Relaxed surfaces of Sr2Cu2In (Immm)

Miller indices refer to the conventional cell with roughly a = 4.6 Å, b = 6.0 Å, c = 9.5 Å. A slab's termination, or an adsorbate's site, needn't be the most stable one. Unless it was free, the lattice is the bulk crystal's, which may come from another functional.

A (001) slab (6 Cu, 3 In and 6 Sr atoms), relaxed in r2SCAN+rVV10:
15
Lattice="4.4308 0 0 0 5.9523 0 0 0 28.7259" pbc="T T F"
Sr 0 0 7.771
Cu 2.215 1.309 9.563
In 0 2.976 9.597
Cu 2.215 4.643 9.563
Sr 0 0 11.513
Sr 2.215 2.976 12.462
In 2.215 0 14.363
Cu 0 1.686 14.363
Cu 0 4.266 14.363
Sr 2.215 2.976 16.264
Sr 0 0 17.213
In 0 2.976 19.129
Cu 2.215 1.309 19.163
Cu 2.215 4.643 19.163
Sr 0 0 20.955

A (011) slab (6 Cu, 3 In and 6 Sr atoms), relaxed in r2SCAN+rVV10:
15
Lattice="4.4308 0 0 2.2154 5.6039 0 0 0 28.4967" pbc="T T F"
Sr 2.215 0.082 7.592
Cu 4.431 2.464 8.263
In 2.215 3.294 9.183
Cu 4.431 4.085 10.565
Sr 4.431 0.744 10.741
Sr 2.215 3.122 12.746
Cu 4.431 5.408 12.806
In 4.431 0.718 14.248
Cu 2.215 1.633 15.691
Sr 4.431 3.919 15.75
Sr 4.431 0.693 17.755
Cu 2.215 2.956 17.932
In 4.431 3.747 19.314
Cu 2.215 4.576 20.233
Sr 2.215 1.355 20.905

A (112) slab (12 Cu, 6 In and 12 Sr atoms), relaxed in r2SCAN+rVV10:
30
Lattice="6.0259 0 0 1.3108 7.3037 0 0 0 30.8478" pbc="T T F"
Sr 3.801 0.397 7.905
Cu 2.069 3.064 8.031
In 2.117 5.769 8.379
Sr 5.204 3.907 8.569
Cu 0.828 1.106 8.887
Cu 6.477 6.046 10.512
Sr 2.19 3.34 10.935
In 5.23 1.439 11.105
Sr 3.58 6.878 11.425
Cu 5.241 4.168 11.754
Cu 3.565 1.732 13.407
Sr 6.574 6.347 13.711
In 3.587 4.467 14.011
Sr 0.603 2.57 14.277
Cu 3.6 7.173 14.617
Cu 1.936 4.749 16.231
Sr 3.622 2.048 16.571
In 0.638 0.151 16.836
Sr 4.988 5.575 17.136
Cu 0.66 2.885 17.441
Cu 5.01 0.45 19.094
Sr 1.956 5.043 19.423
In 5.021 3.179 19.742
Sr 2.035 1.278 19.913
Cu 5.085 5.876 20.336
Cu 3.397 3.511 21.961
Sr 5.047 0.71 22.279
In 3.419 6.152 22.468
Cu 2.156 1.553 22.817
Sr 6.449 4.221 22.943

A (013) slab (12 Cu, 6 In and 12 Sr atoms), relaxed in r2SCAN+rVV10:
30
Lattice="4.4308 0 0 2.2154 10.1125 0 0 0 30.9699" pbc="T T F"
Sr 2.215 3.229 8.098
Cu 2.215 9.096 8.143
Sr 4.431 6.686 8.633
In 4.431 10.09 8.774
Cu 4.431 1.396 9.322
Cu 4.431 3.76 10.308
Sr 2.215 8.723 11.126
In 2.215 5.228 11.155
Sr 2.215 1.754 11.649
Cu 4.431 6.682 12.022
Cu 4.431 8.989 13.339
Sr 4.431 3.933 13.765
In 4.431 0.41 14.127
Sr 2.215 6.959 14.378
Cu 2.215 1.899 14.899
Cu 2.215 4.153 16.071
Sr 4.431 9.205 16.592
In 4.431 5.641 16.843
Sr 4.431 2.119 17.205
Cu 2.215 7.175 17.631
Cu 2.215 9.482 18.948
Sr 2.215 4.298 19.321
In 2.215 0.824 19.815
Sr 4.431 7.441 19.844
Cu 4.431 2.292 20.662
Cu 4.431 4.655 21.648
In 2.215 6.074 22.196
Sr 2.215 9.478 22.337
Cu 4.431 7.068 22.826
Sr 2.215 2.822 22.872
